Relaxed point defects in TiSi9N16Ge2 (Pm)

Each is one defect in a periodic cell, named by the atoms that it adds and removes. Nearby atoms may have rearranged, and its site needn't be the most stable one. Unless it was free, the lattice is the bulk crystal's, which may come from another functional.

Ge in place of one N atom (Ge9N63Si36Ti4, charge +1, atomic moments summing to 1.6 μB), loosely relaxed in r2SCAN:
112
Lattice="3.8757 5.908 -6.6696 3.8757 -5.908 -6.6696 -11.7281 0 -6.6543" pbc="T T T"
Si -3.658 0.005 -17.285
N -3.762 0.002 -15.572
N 3.727 0 -15.576
N -1.018 -0.003 -15.535
N -6.54 -1.411 -15.406
Ti -5.57 0.164 -14.992
Ti -5.573 2.79 -14.988
Ti -5.562 -2.909 -14.888
Si 2.142 0.001 -14.881
Si -2.422 -2.956 -14.493
Si -2.416 -0.001 -14.495
Si 5.07 -0.006 -14.508
Si -2.417 2.957 -14.495
N -2.43 -1.476 -13.547
N -2.428 1.478 -13.541
Ge -7.681 1.456 -13.324
N 2.28 -0.002 -13.142
N -5.335 -2.951 -12.996
N -5.373 0.024 -13.016
N -5.367 2.93 -13.015
Si 2.314 -1.479 -12.206
Si 2.313 1.476 -12.197
Si -5.308 -4.431 -12.097
Si -5.316 -1.475 -12.106
Si -5.209 1.478 -12.085
Si -5.315 4.428 -12.107
Si -2.304 -4.431 -11.8
Si -2.303 -1.476 -11.803
Ge 5.448 -1.468 -11.768
Si -2.266 1.477 -11.8
Ge 5.462 1.476 -11.802
Si -2.303 4.43 -11.803
N -1.48 -2.951 -11.351
N -1.462 -0.005 -11.354
N -1.462 2.959 -11.354
N 3.707 -1.488 -11.18
N 6.399 0.009 -11.187
N -6.782 1.477 -11.206
N 3.727 1.474 -11.199
N -6.771 -4.43 -11.147
N -3.898 -4.431 -11.093
N -6.772 -1.478 -11.145
N -3.903 -1.457 -11.103
N 0.938 -1.479 -11.119
N -3.854 1.476 -11.07
N 0.927 1.477 -11.134
N -6.77 4.433 -11.146
N -3.902 4.41 -11.102
Si -7.534 -2.959 -10.614
Si 0.103 -2.952 -10.628
Si -7.542 -0.026 -10.589
Si 0.121 0 -10.634
Si -7.543 2.981 -10.591
Si 0.121 2.954 -10.633
Si -4.106 -4.431 -9.372
Si -4.105 -1.473 -9.375
Ge 3.463 -1.462 -9.367
Ge 3.715 1.478 -9.363
Si -4.105 4.427 -9.375
Si -4.087 1.477 -9.345
N -7.64 -2.953 -8.901
N -4.894 -2.95 -8.865
N -0.148 -2.952 -8.907
N -7.642 0.015 -8.903
N -4.897 0.006 -8.867
N -0.124 0 -8.909
N -7.641 2.943 -8.905
N -4.896 2.949 -8.866
N -0.124 2.956 -8.909
N 2.602 -2.941 -8.791
N -2.536 -4.431 -8.659
N -10.415 -1.541 -8.736
N -2.529 -1.474 -8.669
N 2.676 0.052 -8.733
N -10.4 1.478 -8.743
N -2.513 1.477 -8.657
N 2.674 2.903 -8.735
N -2.529 4.428 -8.669
Si -1.734 -2.955 -8.211
Ti -9.438 -0.044 -8.217
Si -1.715 -0.004 -8.214
Si -1.715 2.958 -8.214
Si 1.195 -2.947 -7.837
Si -6.298 0.003 -7.823
Si 1.215 0.009 -7.833
Si 1.216 2.947 -7.833
N 1.264 -4.431 -6.94
N -6.305 -1.476 -6.878
N 1.254 -1.474 -6.921
N -6.302 1.478 -6.874
N 1.234 1.478 -6.894
N 1.253 4.43 -6.921
N -1.596 -2.954 -6.473
N -1.597 -0.001 -6.476
N -1.597 2.953 -6.475
N -9.21 -0.003 -6.326
Si -1.562 -1.476 -5.536
Si -1.587 1.476 -5.537
Ge 1.572 -1.487 -5.098
Ge 1.512 1.478 -5.05
N -5.357 -0.002 -4.681
N 2.577 0.012 -4.65
N 2.577 2.943 -4.649
N 2.523 -2.964 -4.518
N -0.168 -1.47 -4.51
N -2.965 1.477 -4.462
N -0.208 1.475 -4.485
N -2.938 -1.475 -4.45
Si -3.773 -0.001 -3.959
Ge -0.413 -1.492 -2.698
Ge -0.42 1.477 -2.671
N -1.274 -0.012 -2.123

Ge in place of one N atom (Ge9N63Si36Ti4, charge +3), loosely relaxed in r2SCAN:
112
Lattice="3.8757 5.908 -6.6696 3.8757 -5.908 -6.6696 -11.7281 0 -6.6543" pbc="T T T"
Si -3.657 0 -17.289
N -3.796 0.008 -15.562
N 3.727 -0.003 -15.577
N -6.49 -1.459 -15.468
N -1.035 -0.004 -15.547
Ti -5.578 0.042 -14.983
Ti -5.579 2.912 -14.979
Ti -5.538 -2.953 -14.884
Si 2.14 0.001 -14.874
Si -2.405 -2.955 -14.489
Si -2.412 -0.001 -14.486
Si 5.053 -0.004 -14.498
Si -2.412 2.956 -14.487
N -2.439 -1.476 -13.552
N -2.437 1.478 -13.547
N -5.379 0.01 -13.071
N 2.301 -0.003 -13.132
N -5.378 2.944 -13.069
N -5.352 -2.964 -13.001
Si 2.321 -1.485 -12.208
Si 2.323 1.476 -12.19
Si -5.303 -4.431 -12.077
Si -5.308 -1.477 -12.115
Si -5.237 1.476 -12.126
Si -5.308 4.431 -12.114
Si -2.302 -4.431 -11.801
Si -2.301 -1.474 -11.805
Ge 5.466 -1.474 -11.786
Si -2.27 1.477 -11.802
Ge 5.471 1.477 -11.806
Si -2.301 4.427 -11.805
N -1.479 -2.947 -11.359
N -1.456 -0.004 -11.356
N -1.455 2.958 -11.356
N 3.73 -1.512 -11.175
N 6.394 0.004 -11.169
N -6.738 1.477 -11.169
N 3.746 1.475 -11.173
N -6.772 -4.431 -11.128
N -3.895 -4.431 -11.089
N -6.761 -1.48 -11.146
N -3.905 -1.456 -11.113
N 0.959 -1.48 -11.099
N -3.874 1.476 -11.106
N 0.948 1.477 -11.118
N -6.762 4.435 -11.147
N -3.905 4.407 -11.113
Si -7.533 -2.953 -10.62
Si 0.095 -2.949 -10.628
Si -7.491 -0.015 -10.592
Si 0.128 0.003 -10.637
Si -7.491 2.969 -10.592
Si 0.128 2.951 -10.636
Si -4.107 -4.431 -9.366
Si -4.107 -1.474 -9.382
Ge 3.462 -1.475 -9.375
Si -4.095 1.477 -9.374
Ge 3.718 1.478 -9.353
Si -4.107 4.428 -9.381
N -7.674 -2.962 -8.893
N -4.911 -2.95 -8.878
N -0.148 -2.95 -8.907
N -7.652 0.002 -8.904
N -4.902 0.005 -8.881
N -0.111 0.017 -8.901
N -10.353 1.477 -8.93
N -4.901 2.949 -8.88
N -0.111 2.939 -8.9
N -7.65 2.954 -8.903
N -10.365 -1.496 -8.798
N 2.637 -2.932 -8.715
N -2.53 -1.477 -8.671
N 2.73 0.047 -8.677
N -2.517 1.477 -8.677
N 2.728 2.908 -8.681
N -2.53 4.431 -8.671
N -2.542 -4.431 -8.645
Si -1.735 -2.955 -8.205
Ti -9.415 -0.001 -8.213
Si -1.72 -0.003 -8.224
Si -1.72 2.956 -8.224
Si 1.178 -2.949 -7.828
Si -6.282 0.002 -7.82
Si 1.215 -0.004 -7.828
Si 1.217 2.96 -7.828
N 1.249 -4.431 -6.931
N -6.315 -1.477 -6.883
N 1.239 -1.474 -6.92
N -6.311 1.477 -6.88
N 1.239 4.429 -6.919
N 1.377 1.478 -6.837
N -1.574 -2.953 -6.463
N -1.588 0.004 -6.483
Ge 3.528 1.467 -6.539
N -1.588 2.949 -6.483
N -9.227 0.009 -6.331
Si -1.639 1.476 -5.555
Si -1.554 -1.47 -5.539
Ge 1.591 -1.48 -5.119
Ge 1.43 1.48 -4.869
N 2.652 0.056 -4.778
N 2.65 2.901 -4.771
N -5.356 -0.007 -4.69
N 2.52 -2.956 -4.504
N -0.145 -1.444 -4.507
N -2.983 1.477 -4.458
N -0.295 1.475 -4.457
N -2.916 -1.474 -4.429
Si -3.782 -0.005 -3.959
Ge -0.414 -1.48 -2.707
Ge -0.451 1.476 -2.638
N -1.24 -0.023 -2.046

Ge in place of one N atom (Ge9N63Si36Ti4, charge +5), loosely relaxed in r2SCAN:
112
Lattice="3.8757 5.908 -6.6696 3.8757 -5.908 -6.6696 -11.7281 0 -6.6543" pbc="T T T"
Si -3.429 -0.003 -18.261
N -3.788 -2.858 -15.548
N -0.976 -0.002 -15.492
N -3.786 2.859 -15.548
Ge -5.152 -0.001 -15.057
Ti -5.569 -2.901 -14.862
N -6.724 -1.33 -14.95
Si 2.197 -0.003 -14.914
N -6.731 1.335 -14.946
Ti -5.566 2.899 -14.864
Si 5.096 -0.001 -14.552
Si -2.416 -2.952 -14.503
Si -2.415 2.951 -14.502
Si -1.904 -0.001 -14.106
Ti -7.521 0.011 -13.694
N -2.405 -1.489 -13.507
N -2.405 1.487 -13.507
N 2.344 -0.003 -13.176
N -5.26 -2.939 -13.004
N -5.491 -0.003 -13.035
N -5.257 2.934 -13.005
Si 2.369 -1.479 -12.248
Si 2.369 1.472 -12.249
Si -5.287 -1.485 -12.065
Si -5.285 1.48 -12.066
Si -5.254 -4.356 -12.035
Si -5.254 4.351 -12.036
Ge 5.513 -1.482 -11.876
Ge 5.515 1.477 -11.875
Si -2.258 -4.44 -11.813
Si -2.258 4.437 -11.813
Si -2.29 -1.508 -11.733
Si -2.29 1.504 -11.733
N 6.585 -0.003 -11.547
N -1.443 -2.965 -11.359
N -1.427 -0.002 -11.432
N -1.443 2.961 -11.36
N 3.798 -1.441 -11.213
N 3.799 1.431 -11.213
N -6.778 1.482 -11.153
N -6.738 -4.367 -11.139
N -3.856 -4.448 -11.082
N -6.777 -1.486 -11.148
N -3.893 -1.457 -11.075
N 1 -1.475 -11.145
N -3.893 1.451 -11.075
N 1.001 1.471 -11.144
N -6.738 4.361 -11.142
N -3.857 4.443 -11.082
Si 0.161 -2.96 -10.662
Si 0.168 -0.002 -10.679
Si 0.161 2.955 -10.661
Si -7.565 -2.97 -10.586
Si -7.521 -0.002 -10.581
Si -7.567 2.966 -10.587
Ge 3.471 1.502 -9.451
Si -4.054 -4.407 -9.361
Ge 3.477 -1.504 -9.448
Si -4.054 4.402 -9.361
Si -4.094 -1.471 -9.336
Si -4.094 1.466 -9.336
N -0.104 -0.002 -8.958
N -4.889 -2.956 -8.861
N 2.628 -2.959 -8.858
N -0.111 -2.936 -8.948
N -7.702 0.001 -8.886
N -4.911 -0.002 -8.856
N -0.112 2.933 -8.948
N -4.891 2.952 -8.862
N 2.624 2.958 -8.862
N -2.496 -4.43 -8.666
N -10.38 -1.488 -8.733
N -2.504 -1.476 -8.687
N 2.724 -0.002 -8.666
N -10.38 1.487 -8.734
N -2.505 1.47 -8.686
N -2.497 4.424 -8.666
Si -1.685 -2.952 -8.236
Si -1.696 -0.003 -8.242
Si -1.686 2.947 -8.236
Ti -9.463 -0.001 -8.143
Si 1.222 -2.956 -7.887
Si 1.221 2.954 -7.887
Si -6.304 -0.001 -7.825
Si 1.172 -0.002 -7.837
N 1.267 -4.419 -6.987
N 1.347 -1.487 -6.955
N 1.35 1.484 -6.956
N 1.266 4.417 -6.987
N -6.353 -1.48 -6.886
N -6.353 1.478 -6.887
N -1.523 -2.955 -6.5
N -1.515 -0.003 -6.514
N -1.522 2.948 -6.5
N -9.583 -0.002 -6.135
Si -1.528 -1.476 -5.572
Si -1.528 1.47 -5.572
Ge 1.596 -1.496 -5.127
Ge 1.595 1.491 -5.127
N 2.726 -0.002 -4.908
N -5.314 -0.002 -4.723
N 2.521 -2.972 -4.513
N -2.905 -1.478 -4.496
N -0.124 -1.467 -4.539
N -2.905 1.474 -4.496
N -0.124 1.457 -4.539
N 2.521 2.968 -4.516
Si -3.725 -0.002 -4.005
Ge -0.395 -1.469 -2.744
Ge -0.395 1.466 -2.744
N -3.984 -0.002 -2.288
N -1.217 -0.001 -2.125

Ge in place of one N atom (Ge9N63Si36Ti4, charge -1, atomic moments summing to 1.4 μB), loosely relaxed in r2SCAN:
112
Lattice="3.8757 5.908 -6.6696 3.8757 -5.908 -6.6696 -11.7281 0 -6.6543" pbc="T T T"
Si -3.677 0.006 -17.258
N -3.811 0.011 -15.554
N 3.731 -0.001 -15.59
N -1.033 0 -15.502
N -6.598 -1.393 -15.346
Ti -5.576 -2.884 -14.894
Si 2.15 0.003 -14.884
Ti -5.625 0.165 -14.793
Ti -5.629 2.784 -14.795
Si -2.439 -2.955 -14.487
Si -2.467 0.001 -14.49
Si 5.092 -0.005 -14.534
Si -2.468 2.954 -14.49
N -2.439 -1.48 -13.533
Ge -7.525 1.468 -13.465
N -2.442 1.477 -13.527
N 2.294 0.001 -13.151
N -5.321 -2.957 -12.987
N -5.187 -0.028 -12.92
N -5.19 2.98 -12.922
Si 2.323 -1.478 -12.215
Si 2.329 1.476 -12.199
Si -5.322 -4.432 -12.092
Si -5.284 -1.503 -12.06
Si -5.193 1.477 -12.073
Si -5.284 4.454 -12.062
Si -2.317 -4.431 -11.791
Si -2.305 -1.481 -11.79
Ge 5.462 -1.474 -11.789
Si -2.275 1.477 -11.789
Ge 5.478 1.478 -11.823
Si -2.305 4.435 -11.791
N -1.477 -2.959 -11.351
N -1.467 -0.008 -11.352
N -1.467 2.962 -11.353
N 6.432 0.004 -11.281
N 0.925 -1.483 -11.156
N 3.72 -1.489 -11.209
N -6.764 1.477 -11.207
N 0.908 1.477 -11.178
N 3.747 1.475 -11.224
N -6.769 -4.431 -11.121
N -3.908 -4.432 -11.076
N -6.761 -1.484 -11.127
N -6.761 4.438 -11.128
N -3.881 -1.506 -11.048
N -3.841 1.476 -11.027
N -3.881 4.457 -11.048
Si -7.553 -2.96 -10.588
Si 0.113 -2.955 -10.644
Si -7.543 -0.02 -10.604
Si 0.125 0 -10.643
Si -7.542 2.974 -10.605
Si 0.125 2.955 -10.643
Si -4.125 -4.431 -9.354
Ge 3.449 -1.447 -9.398
Ge 3.68 1.479 -9.372
Si -4.11 -1.484 -9.337
Si -4.092 1.477 -9.324
Si -4.11 4.437 -9.337
N 2.534 0.046 -8.959
N 2.531 2.91 -8.962
N -7.689 -2.965 -8.884
N -0.145 -2.95 -8.92
N 2.584 -2.948 -8.866
N -7.639 0.014 -8.908
N -0.151 -0.005 -8.925
N -7.638 2.941 -8.908
N -0.152 2.961 -8.925
N -4.91 -2.955 -8.832
N -4.891 0.002 -8.834
N -4.891 2.952 -8.833
N -2.538 -4.431 -8.661
N -10.476 -1.562 -8.675
N -10.423 1.477 -8.659
N -2.533 -1.478 -8.64
N -2.523 1.477 -8.631
N -2.533 4.432 -8.64
Si -1.725 -2.957 -8.215
Ti -9.453 -0.07 -8.224
Si -1.72 -0.003 -8.209
Si -1.721 2.957 -8.209
Si 1.217 -2.946 -7.863
Si 1.219 0.014 -7.882
Si 1.219 2.943 -7.883
Si -6.315 0.002 -7.817
N 1.281 -4.43 -6.97
N 1.292 -1.462 -6.955
N 1.291 4.419 -6.955
N -6.315 -1.473 -6.864
N -6.314 1.477 -6.864
N 1.201 1.478 -6.942
N -1.582 -2.956 -6.481
N -1.588 0 -6.478
N -1.589 2.953 -6.478
N -9.196 0.001 -6.317
Si -1.554 -1.477 -5.546
Si -1.55 1.477 -5.538
Ge 1.586 -1.48 -5.119
Ge 1.58 1.478 -5.116
N -5.353 0.005 -4.681
N 2.555 -2.957 -4.61
N -2.952 -1.471 -4.487
N -0.156 -1.467 -4.54
N 2.525 -0.002 -4.535
N -2.951 1.477 -4.48
N -0.156 1.476 -4.517
N 2.526 2.958 -4.536
Si -3.763 0.002 -3.975
Ge -0.428 -1.506 -2.729
Ge -0.392 1.478 -2.705
N -1.292 -0.003 -2.197

Ge in place of one N atom (Ge9N63Si36Ti4, charge -3), loosely relaxed in r2SCAN:
112
Lattice="3.8757 5.908 -6.6696 3.8757 -5.908 -6.6696 -11.7281 0 -6.6543" pbc="T T T"
Si -3.688 0.005 -17.242
N -3.849 -0.009 -15.542
N -1.045 0.003 -15.483
N -6.646 -1.381 -15.348
Ti -5.597 -2.862 -14.939
Si 2.165 0.011 -14.898
Ti -5.678 0.141 -14.685
Ti -5.721 2.746 -14.709
Si 5.126 0.005 -14.554
Si -2.434 -2.957 -14.467
Si -2.505 -0.004 -14.488
Si -2.515 2.955 -14.489
N -2.431 -1.482 -13.518
N -2.461 1.477 -13.526
Ge -7.672 1.345 -13.329
N 2.307 0.013 -13.166
N -5.32 -2.954 -12.991
N -5.116 -0.033 -12.862
N -5.154 2.978 -12.883
Si 2.33 -1.471 -12.238
Si 2.354 1.479 -12.191
Si -5.335 -4.434 -12.11
Si -5.283 4.461 -12.061
Si -5.278 -1.516 -12.047
Si -5.223 1.478 -12.049
Si -2.322 -4.43 -11.772
Si -2.308 -1.483 -11.779
Ge 5.47 -1.483 -11.784
Si -2.3 1.479 -11.79
Ge 5.482 1.48 -11.825
Si -2.309 4.437 -11.781
N -1.48 -0.003 -11.36
N -1.477 2.959 -11.362
N -1.469 -2.962 -11.339
N 6.454 0.005 -11.335
N 0.917 -1.478 -11.197
N 3.716 -1.468 -11.239
N -6.775 1.471 -11.169
N 0.894 1.479 -11.218
N 3.76 1.479 -11.208
N -6.763 -4.432 -11.095
N -3.918 -4.433 -11.07
N -6.74 -1.497 -11.091
N -6.745 4.445 -11.105
N -3.873 -1.532 -11.021
N -3.851 1.484 -11.004
N -3.879 4.476 -11.032
Si 0.138 -2.959 -10.661
Si 0.122 0.002 -10.67
Si 0.125 2.959 -10.668
Si -7.566 -2.963 -10.566
Si -7.539 -0.04 -10.57
Si -7.535 2.987 -10.572
Ge 3.432 -1.426 -9.427
Si -4.142 -4.43 -9.349
Si -4.115 -1.491 -9.319
Si -4.087 1.478 -9.309
Ge 3.716 1.504 -9.314
Si -4.115 4.445 -9.326
N 2.466 2.917 -9.062
N -0.167 -0.032 -8.964
N 2.495 0.069 -9.032
N -0.174 2.993 -8.963
N -0.129 -5.9 -8.934
N -7.745 -2.959 -8.866
N -0.128 -2.953 -8.932
N 2.576 -2.957 -8.944
N -7.614 0.013 -8.877
N -7.61 2.937 -8.881
N -4.927 -2.956 -8.812
N -4.873 0.002 -8.801
N -4.873 2.954 -8.803
N -2.537 -4.428 -8.674
N -10.534 -1.594 -8.648
N -2.533 -1.486 -8.631
N -10.452 1.474 -8.58
N -2.514 1.478 -8.63
N -2.534 4.445 -8.636
Ti -9.479 -0.101 -8.276
Si -1.71 -2.96 -8.226
Si -1.715 -0.005 -8.219
Si -1.72 2.964 -8.219
Si 1.251 -2.944 -7.883
Si 1.21 0.021 -7.925
Si 1.206 2.948 -7.929
Si -6.312 0.004 -7.797
N 1.299 -4.424 -6.983
N 1.314 -1.45 -6.974
N 1.066 1.485 -7.024
N 1.318 4.417 -6.976
N -6.314 -1.473 -6.851
N -6.294 1.478 -6.841
N -1.567 -2.962 -6.495
N -1.574 -0.002 -6.495
N -1.578 2.962 -6.495
N -9.197 -0.004 -6.328
Si -1.544 -1.476 -5.567
Si -1.452 1.48 -5.552
Ge 1.841 1.478 -5.269
Ge 1.595 -1.463 -5.114
N 2.576 -2.953 -4.661
N -5.347 0.009 -4.67
N -0.158 -1.477 -4.567
N -0.021 1.483 -4.595
N -2.961 -1.469 -4.532
N -2.911 1.48 -4.511
N 2.464 -0.05 -4.303
N 2.479 3.006 -4.332
Si -3.738 0.011 -3.993
Ge -0.447 -1.508 -2.756
Ge -0.334 1.487 -2.795
N -1.301 0.024 -2.274

Ge in place of one N atom (Ge9N63Si36Ti4, charge +2, atomic moments summing to 0.8 μB), loosely relaxed in r2SCAN:
112
Lattice="3.8757 5.908 -6.6696 3.8757 -5.908 -6.6696 -11.7281 0 -6.6543" pbc="T T T"
Si -3.652 0.002 -17.295
N -3.764 0.001 -15.576
N 3.724 -0.005 -15.577
N -1.018 -0.002 -15.543
N -6.507 -1.428 -15.437
Ti -5.559 -2.93 -14.892
Si 2.139 0 -14.874
Ti -5.532 0.104 -14.942
Ti -5.533 2.85 -14.94
Si -2.419 -2.953 -14.496
Si -2.404 -0.001 -14.494
Si 5.054 -0.005 -14.5
Si -2.405 2.956 -14.495
N -2.43 -1.475 -13.553
N -2.423 1.478 -13.549
N 2.291 -0.004 -13.134
N -5.346 -2.96 -13.004
N -5.351 0.01 -13.032
N -5.35 2.943 -13.032
Si 2.321 -1.483 -12.202
Si 2.32 1.476 -12.19
Si -5.301 -4.431 -12.089
Si -5.305 -1.478 -12.112
Si -5.24 1.477 -12.107
Si -5.304 4.431 -12.112
Si -2.301 -4.43 -11.808
Si -2.301 -1.475 -11.808
Ge 5.46 -1.469 -11.781
Si -2.273 1.477 -11.803
Ge 5.464 1.477 -11.806
Si -2.301 4.429 -11.808
N -1.479 -2.949 -11.36
N -1.459 -0.004 -11.354
N -1.459 2.959 -11.354
N 3.723 -1.51 -11.17
N 6.408 0.007 -11.199
N -6.742 1.477 -11.159
N 3.734 1.474 -11.185
N -6.76 4.433 -11.15
N -6.766 -4.431 -11.14
N -3.893 -4.431 -11.095
N -6.76 -1.478 -11.15
N -3.899 -1.464 -11.108
N 0.95 -1.48 -11.104
N -3.867 1.476 -11.093
N 0.936 1.477 -11.125
N -3.899 4.416 -11.108
Si -7.528 -2.955 -10.625
Si 0.093 -2.948 -10.627
Si -7.496 -0.015 -10.594
Si 0.124 0.004 -10.636
Si -7.497 2.97 -10.594
Si 0.124 2.951 -10.635
Si -4.101 -4.431 -9.373
Si -4.105 -1.474 -9.381
Ge 3.474 -1.463 -9.358
Si -4.099 1.477 -9.368
Ge 3.758 1.477 -9.351
Si -4.105 4.428 -9.381
N -7.642 -2.953 -8.906
N -4.894 -2.951 -8.873
N -0.151 -2.947 -8.907
N -7.659 0.001 -8.907
N -4.904 0.003 -8.879
N -0.122 0.018 -8.901
N -10.362 1.477 -8.926
N -0.121 2.938 -8.9
N -7.657 2.956 -8.907
N -4.903 2.951 -8.878
N -10.383 -1.527 -8.768
N -2.536 -4.431 -8.651
N 2.624 -2.931 -8.733
N -2.53 -1.474 -8.669
N 2.702 0.054 -8.696
N -2.523 1.477 -8.666
N 2.701 2.899 -8.7
N -2.53 4.429 -8.669
Si -1.736 -2.954 -8.205
Ti -9.437 -0.024 -8.221
Si -1.725 -0.002 -8.219
Si -1.725 2.956 -8.219
Si 1.179 -2.948 -7.83
Si -6.296 0.001 -7.827
Si 1.211 -0.005 -7.834
Si 1.213 2.961 -7.834
N 1.244 -4.431 -6.937
N -6.307 -1.477 -6.884
N 1.23 -1.474 -6.919
N -6.311 1.478 -6.884
N 1.23 4.429 -6.918
N 1.369 1.478 -6.839
Ge 3.522 1.465 -6.594
N -1.584 -2.951 -6.465
N -1.593 0.003 -6.479
N -1.593 2.95 -6.479
N -9.221 0.005 -6.334
Si -1.636 1.476 -5.55
Si -1.555 -1.472 -5.533
Ge 1.584 -1.486 -5.113
Ge 1.438 1.479 -4.869
N 2.643 0.048 -4.773
N 2.641 2.908 -4.766
N -5.356 -0.004 -4.691
N 2.533 -2.96 -4.533
N -0.152 -1.448 -4.502
N -2.985 1.477 -4.458
N -0.292 1.475 -4.461
N -2.927 -1.474 -4.435
Si -3.783 -0.005 -3.958
Ge -0.402 -1.492 -2.689
Ge -0.454 1.476 -2.64
N -1.253 -0.024 -2.064

Ge in place of one N atom (Ge9N63Si36Ti4, charge +4, atomic moments summing to 0.9 μB), loosely relaxed in r2SCAN:
112
Lattice="3.8757 5.908 -6.6696 3.8757 -5.908 -6.6696 -11.7281 0 -6.6543" pbc="T T T"
Si -3.423 -0.002 -18.255
N -3.78 -2.865 -15.556
N -3.781 2.863 -15.556
N -1.013 -0.002 -15.523
N -6.639 -1.34 -15.03
Ge -5.104 -0.002 -15.041
N -6.64 1.335 -15.027
Ti -5.567 -2.908 -14.864
Si 2.188 -0.002 -14.902
Ti -5.567 2.904 -14.864
Si 5.09 -0.001 -14.553
Si -2.424 -2.956 -14.498
Si -2.424 2.954 -14.499
Si -2.063 -0.001 -14.221
Ti -7.489 -0.005 -13.627
N -2.412 -1.486 -13.508
N -2.413 1.484 -13.509
N 2.349 -0.002 -13.167
N -5.253 -2.941 -13
N -5.418 -0.002 -13.019
N -5.252 2.936 -13
Si 2.372 -1.477 -12.234
Si 2.372 1.472 -12.233
Si -5.268 -1.476 -12.073
Si -5.268 1.472 -12.072
Si -5.256 -4.354 -12.035
Si -5.256 4.349 -12.035
Ge 5.509 -1.486 -11.874
Ge 5.509 1.483 -11.874
Si -2.259 -4.437 -11.809
Si -2.26 4.434 -11.809
Si -2.284 -1.493 -11.732
Si -2.284 1.489 -11.732
N 6.589 -0.002 -11.548
N -1.44 -2.961 -11.37
N -1.438 -0.002 -11.377
N -1.44 2.957 -11.37
N -6.77 -1.475 -11.157
N 3.798 -1.444 -11.204
N 3.798 1.438 -11.203
N -6.769 1.472 -11.156
N -6.74 -4.358 -11.141
N -3.856 -4.448 -11.081
N -3.884 -1.468 -11.064
N 0.991 -1.476 -11.148
N -3.883 1.463 -11.064
N 0.991 1.472 -11.148
N -6.741 4.354 -11.142
N -3.856 4.443 -11.081
Si 0.159 -2.957 -10.662
Si 0.165 -0.002 -10.669
Si 0.16 2.954 -10.662
Si -7.564 -2.956 -10.592
Si -7.52 -0.001 -10.575
Si -7.563 2.953 -10.592
Si -4.068 -4.408 -9.362
Ge 3.514 -1.487 -9.421
Ge 3.513 1.484 -9.42
Si -4.068 4.404 -9.362
Si -4.092 -1.472 -9.334
Si -4.091 1.468 -9.334
N -0.108 -0.001 -8.952
N -4.893 -2.954 -8.852
N -0.118 -2.946 -8.949
N -7.701 -0.001 -8.882
N -0.119 2.945 -8.95
N -4.893 2.95 -8.852
N 2.64 -2.947 -8.847
N -4.909 -0.002 -8.849
N 2.64 2.944 -8.847
N -2.513 -4.435 -8.655
N -10.391 -1.48 -8.737
N -2.507 -1.478 -8.674
N 2.72 -0.002 -8.678
N -10.391 1.475 -8.736
N -2.506 1.474 -8.673
N -2.513 4.431 -8.656
Si -1.69 -2.955 -8.229
Si -1.694 -0.002 -8.237
Si -1.69 2.952 -8.229
Ti -9.472 -0.002 -8.146
Si 1.223 -2.95 -7.89
Si 1.189 -0.001 -7.85
Si 1.222 2.948 -7.891
Si -6.306 -0.001 -7.823
N 1.266 -4.419 -6.989
N 1.302 -1.487 -6.96
N 1.3 1.485 -6.961
N 1.265 4.418 -6.99
N -6.357 -1.478 -6.882
N -6.356 1.476 -6.882
N -1.529 -2.959 -6.494
N -1.532 -0.002 -6.508
N -1.529 2.953 -6.494
N -9.584 -0.002 -6.133
Si -1.527 -1.476 -5.571
Si -1.527 1.471 -5.57
Ge 1.591 -1.492 -5.142
Ge 1.591 1.49 -5.143
N 2.726 -0.001 -4.911
N -5.312 -0.002 -4.723
N 2.529 -2.964 -4.535
N -2.905 -1.478 -4.493
N -0.126 -1.464 -4.538
N -2.905 1.475 -4.493
N -0.126 1.457 -4.537
N 2.529 2.96 -4.535
Si -3.725 -0.002 -4
Ge -0.402 -1.474 -2.743
Ge -0.402 1.47 -2.743
N -3.996 -0.001 -2.285
N -1.233 -0.002 -2.138
